Relaxed crystal structures

VCr4Al2C3 (R-3m), relaxed in r2SCAN:
{"group": "R-3m", "cell": {"a": 2.883, "c": 45.413}, "sites": [["V", "3a", 0, 0, 0], ["C", "6c", 0, 0, 0.3608], ["Cr", "6c", 0, 0, 0.7164], ["Al", "6c", 0, 0, 0.4303], ["Cr", "6c", 0, 0, 0.8102], ["C", "3b", 0, 0, 0.5]]}

VCr4Al2C3 (R-3m), no spin, relaxed in r2SCAN:
{"group": "R-3m", "cell": {"a": 2.835, "c": 45.523}, "sites": [["V", "3a", 0, 0, 0], ["C", "6c", 0, 0, 0.3609], ["Cr", "6c", 0, 0, 0.7169], ["Al", "6c", 0, 0, 0.4302], ["Cr", "6c", 0, 0, 0.81], ["C", "3b", 0, 0, 0.5]]}

Nb5Al4C8 (R-3m), relaxed in r2SCAN:
{"group": "R-3m", "cell": {"a": 3.234, "c": 63.366}, "sites": [["Nb", "3a", 0, 0, 0], ["C", "6c", 0, 0, 0.3533], ["Nb", "6c", 0, 0, 0.7074], ["C", "6c", 0, 0, 0.0604], ["Nb", "6c", 0, 0, 0.4131], ["C", "6c", 0, 0, 0.7684], ["Al", "6c", 0, 0, 0.1162], ["C", "6c", 0, 0, 0.1465], ["Al", "6c", 0, 0, 0.8187]]}

Nb5Al4C5N4 (R3m), relaxed in r2SCAN:
{"group": "R3m", "cell": {"a": 3.15, "c": 69.168}, "sites": [["Nb", "3a", 0, 0, 0], ["C", "3a", 0, 0, 0.685], ["Nb", "3a", 0, 0, 0.3703], ["C", "3a", 0, 0, 0.0561], ["Nb", "3a", 0, 0, 0.7413], ["C", "3a", 0, 0, 0.4268], ["Nb", "3a", 0, 0, 0.1128], ["C", "3a", 0, 0, 0.7977], ["Nb", "3a", 0, 0, 0.4823], ["C", "3a", 0, 0, 0.1702], ["Al", "3a", 0, 0, 0.849], ["N", "3a", 0, 0, 0.8761], ["Al", "3a", 0, 0, 0.2181], ["N", "3a", 0, 0, 0.2453], ["Al", "3a", 0, 0, 0.9207], ["N", "3a", 0, 0, 0.9479], ["Al", "3a", 0, 0, 0.2899], ["N", "3a", 0, 0, 0.317]]}

Ti2Nb4Al4C9 (R-3m), relaxed in r2SCAN:
{"group": "R-3m", "cell": {"a": 3.208, "c": 70.487}, "sites": [["C", "3a", 0, 0, 0], ["Nb", "6c", 0, 0, 0.6852], ["C", "6c", 0, 0, 0.3694], ["Ti", "6c", 0, 0, 0.0537], ["C", "6c", 0, 0, 0.7377], ["Nb", "6c", 0, 0, 0.4216], ["C", "6c", 0, 0, 0.108], ["Al", "6c", 0, 0, 0.7879], ["C", "6c", 0, 0, 0.8151], ["Al", "6c", 0, 0, 0.1534]]}

Zr2Nb4Al4C9 (R-3m), relaxed in r2SCAN:
{"group": "R-3m", "cell": {"a": 3.255, "c": 72.12}, "sites": [["C", "3a", 0, 0, 0], ["Nb", "6c", 0, 0, 0.6842], ["C", "6c", 0, 0, 0.3684], ["Zr", "6c", 0, 0, 0.0545], ["C", "6c", 0, 0, 0.7403], ["Nb", "6c", 0, 0, 0.424], ["C", "6c", 0, 0, 0.1098], ["Al", "6c", 0, 0, 0.7891], ["C", "6c", 0, 0, 0.8157], ["Al", "6c", 0, 0, 0.1538]]}

Al4Si2C5 (R-3m), no spin, relaxed in r2SCAN:
{"group": "R-3m", "cell": {"a": 3.238, "c": 40.113}, "sites": [["C", "3a", 0, 0, 0], ["Al", "6c", 0, 0, 0.6916], ["C", "6c", 0, 0, 0.7402], ["Si", "6c", 0, 0, 0.0887], ["C", "6c", 0, 0, 0.135], ["Al", "6c", 0, 0, 0.8102]]}

Zr2Nb4Al4C9 (R-3m), no spin, relaxed in r2SCAN:
{"group": "R-3m", "cell": {"a": 3.263, "c": 71.904}, "sites": [["C", "3a", 0, 0, 0], ["Zr", "6c", 0, 0, 0.6858], ["C", "6c", 0, 0, 0.3715], ["Nb", "6c", 0, 0, 0.0562], ["C", "6c", 0, 0, 0.7402], ["Nb", "6c", 0, 0, 0.4236], ["C", "6c", 0, 0, 0.1097], ["Al", "6c", 0, 0, 0.789], ["C", "6c", 0, 0, 0.8157], ["Al", "6c", 0, 0, 0.1538]]}
